LiGa3As2Te2 (P-4m2)

This crystal was modelled from CuGa3As2Te2 (P-4m2; itself a constructed crystal) by replacing Cu by Li.

We optimised the atoms and lattice with plane-wave HSE06 in our DFT code, keeping the symmetry. For comparison we relaxed it with r2SCAN (our DFT code), the machine-learned potential PET-OMat-S and SCAN+rVV10 (VASP).

Computing times, on virtual CPUs of a shared Intel Xeon server
Method | k-points | One run
HSE06 (our DFT code) | 6×6×2 | 1.7 min on 2 CPUs
r2SCAN (our DFT code) | 6×6×2 | 1.8 min on 1 CPU
SCAN+rVV10 (VASP) | 6×6×2 | not given
HISS (our DFT code) | 5×5×2 | 2.6 min on 2 CPUs
PET-OMat-S | n/a | under 1 s on 1 CPU
One run is the wall time to compute the 8-atom cell from scratch, at fixed geometry with those k-points, plus any analysis of its bands, orbitals and charges, which differs between methods. Semilocal runs correct the energies, forces and stresses of HISS (our DFT code) for a coarse k-mesh, and a single run's time leaves them out.

Spin-orbit coupling is left out of the properties listed below, though the crystal holds Te. SCAN+rVV10 is the meta-GGA SCAN with nonlocal correlation for dispersion forces. SCAN+rVV10 typically makes a semiconductor's gap 0.8 eV too narrow.

The crystal is tetragonal, P-4m2 (No. 115), with a = 4.120 Å, c = 12.274 Å. Its sites are Li 1a (0, 0, 0); Ga 1d (0, 0, 1/2), 2f (1/2, 1/2, 0.2740); As 2g (0, 1/2, 0.3868); Te 2g (1/2, 0, 0.1425). Li has 4 Te at 2.70 Å.

Property | HSE06 | r2SCAN | PET-OMat-S | SCAN+rVV10
Band gap (eV) | 1.39 | 1.00 | n/a | 0.85
Formation energy (eV/atom) | −0.585 | −0.575 | −0.467 | −0.483
Volume per atom (Å³) | 26.04 | 25.98 | 26.92 | 25.65
Bulk modulus (GPa) | n/a | n/a | 39 | n/a
Shear modulus (GPa) | n/a | n/a | 20 | n/a
Debye temperature from elasticity (K) | n/a | n/a | 227 | n/a
Highest TO phonon at Γ (cm⁻¹) | 367 | 368 | 347 | n/a

In HSE06 the gap is direct. The hybrid HISS in our DFT code disagrees on the band gap, giving 1.77 eV.

At 0 K, HSE06 finds no imaginary vibration at the zone centre.